Relaxed point defects in MgCa15Bi8I8 (Pc)

Each is one defect in a periodic cell, named by the atoms that it adds and removes. Nearby atoms may have rearranged, and its site needn't be the most stable one. Unless it was free, the lattice is the bulk crystal's, which may come from another functional.

One I vacancy (Bi32Ca60I31Mg4, net moment 1 μB), relaxed in r2SCAN+rVV10:
127
Lattice="-9.1157 0 -13.1862 0.1733 0 -26.3737 0 -18.1911 0" pbc="T T T"
Bi -7.817 -5.789 -37.913
I -7.786 -14.661 -37.772
Ca -7.565 -5.661 -34.786
Ca -7.834 -1.184 -34.823
Bi -5.543 -8.075 -34.63
Ca -8.032 -14.788 -34.433
Ca -7.821 -10.231 -34.442
Ca -5.541 -7.979 -31.508
Ca -5.268 -3.399 -31.495
Bi -7.833 -14.911 -31.311
I -3.246 -14.651 -31.313
I -3.259 -10.365 -31.324
Bi -7.866 -10.117 -31.332
Bi -3.257 -5.805 -31.298
I -7.829 -5.567 -31.294
I -7.843 -1.25 -31.324
Bi -3.247 -1.025 -31.299
Ca -5.541 -17.074 -31.104
Ca -5.824 -12.496 -31.112
Ca -7.589 -14.795 -28.184
Ca -7.865 -10.214 -28.211
Ca -3.011 -5.715 -28.175
Ca -3.248 -1.072 -28.177
Bi -5.564 -17.169 -27.982
I -1.006 -12.613 -28.033
Bi -5.579 -12.388 -27.998
Bi -0.972 -8.085 -28.019
I -5.581 -7.829 -28.028
I -5.571 -3.544 -28.031
Bi -0.996 -3.285 -28.02
Ca -3.519 -14.778 -27.857
Ca -3.26 -10.25 -27.837
Ca -8.147 -5.697 -27.821
Ca -7.863 -1.122 -27.814
Mg -0.099 -3.385 -25.356
Ca -5.334 -12.487 -24.874
Ca -1.034 -7.933 -24.916
Ca -5.514 -17.166 -24.849
Bi -3.301 -14.906 -24.737
I -7.883 -14.659 -24.717
I -7.902 -10.364 -24.731
Bi -3.293 -10.11 -24.721
Bi -7.889 -5.797 -24.707
I -3.316 -5.554 -24.736
Bi -7.88 -1.029 -24.698
Ca -1.074 -17.168 -24.642
Ca -1.24 -12.481 -24.604
Ca -5.819 -3.4 -24.585
Ca -5.577 -7.94 -24.542
Mg -2.376 -14.801 -22.085
Ca -3.356 -10.263 -21.617
Ca -7.639 -5.702 -21.586
Ca -7.884 -1.078 -21.573
Bi -0.979 -17.184 -21.478
Bi -5.599 -3.283 -21.47
I -5.637 -16.912 -21.404
I -5.65 -12.612 -21.44
Bi -1.01 -12.398 -21.434
Bi -5.613 -8.084 -21.426
I -1.009 -7.846 -21.432
Ca -8.167 -14.776 -21.263
Ca -3.56 -5.719 -21.308
I -0.98 -3.539 -21.271
Ca -3.332 -1.07 -21.342
Ca -7.903 -10.246 -21.244
Mg -4.698 -3.387 -18.801
Ca -1.042 -17.014 -18.346
Ca -0.771 -12.533 -18.305
Ca -5.68 -7.926 -18.322
Bi -3.304 -1.009 -18.175
Bi -7.946 -14.896 -18.142
I -3.333 -10.35 -18.136
Bi -7.937 -10.102 -18.128
Bi -3.336 -5.792 -18.139
I -7.972 -5.567 -18.143
I -7.952 -1.269 -18.133
Ca -5.653 -17.101 -18.032
I -3.309 -14.658 -17.991
Ca -5.893 -12.474 -18.009
Ca -1.031 -7.962 -17.961
Ca -1.242 -3.403 -17.942
Mg -7.032 -14.8 -15.485
Ca -8 -10.259 -15.025
Ca -3.096 -5.659 -15.01
Ca -3.365 -1.179 -15.046
Bi -5.629 -17.181 -14.871
Bi -1.074 -8.075 -14.85
I -1.049 -16.942 -14.841
I -1.036 -12.628 -14.811
Bi -5.658 -12.397 -14.84
I -5.658 -7.836 -14.837
Bi -1.042 -3.284 -14.827
Ca -3.355 -10.228 -14.662
Ca -8.223 -5.708 -14.702
I -5.638 -3.532 -14.695
Ca -7.979 -1.088 -14.739
Ca -3.566 -14.788 -14.648
Ca -5.696 -17.004 -11.744
Ca -5.418 -12.532 -11.712
Ca -1.066 -7.973 -11.728
Ca -0.793 -3.4 -11.707
Bi -3.395 -10.114 -11.552
Bi -7.963 -1.012 -11.578
Bi -3.363 -14.907 -11.533
I -7.977 -10.35 -11.542
I -3.359 -5.562 -11.516
I -3.376 -1.247 -11.547
Ca -5.678 -7.957 -11.367
Ca -5.898 -3.405 -11.357
Ca -1.064 -17.067 -11.334
Ca -1.351 -12.495 -11.333
Ca -3.118 -14.793 -8.413
Ca -3.39 -10.21 -8.432
I -1.105 -7.821 -8.252
Bi -1.095 -17.167 -8.22
I -5.696 -16.942 -8.25
I -5.68 -12.627 -8.218
Bi -1.108 -12.384 -8.218
I -1.089 -3.538 -8.235
Bi -5.682 -3.286 -8.242
Ca -3.673 -5.697 -8.039
Ca -3.392 -1.119 -8.041
Ca -1.098 -17.11 -5.096
Ca -0.856 -12.478 -5.095
Ca -1.108 -7.939 -4.761
Ca -1.377 -3.411 -4.775
I -1.151 -16.917 -1.666
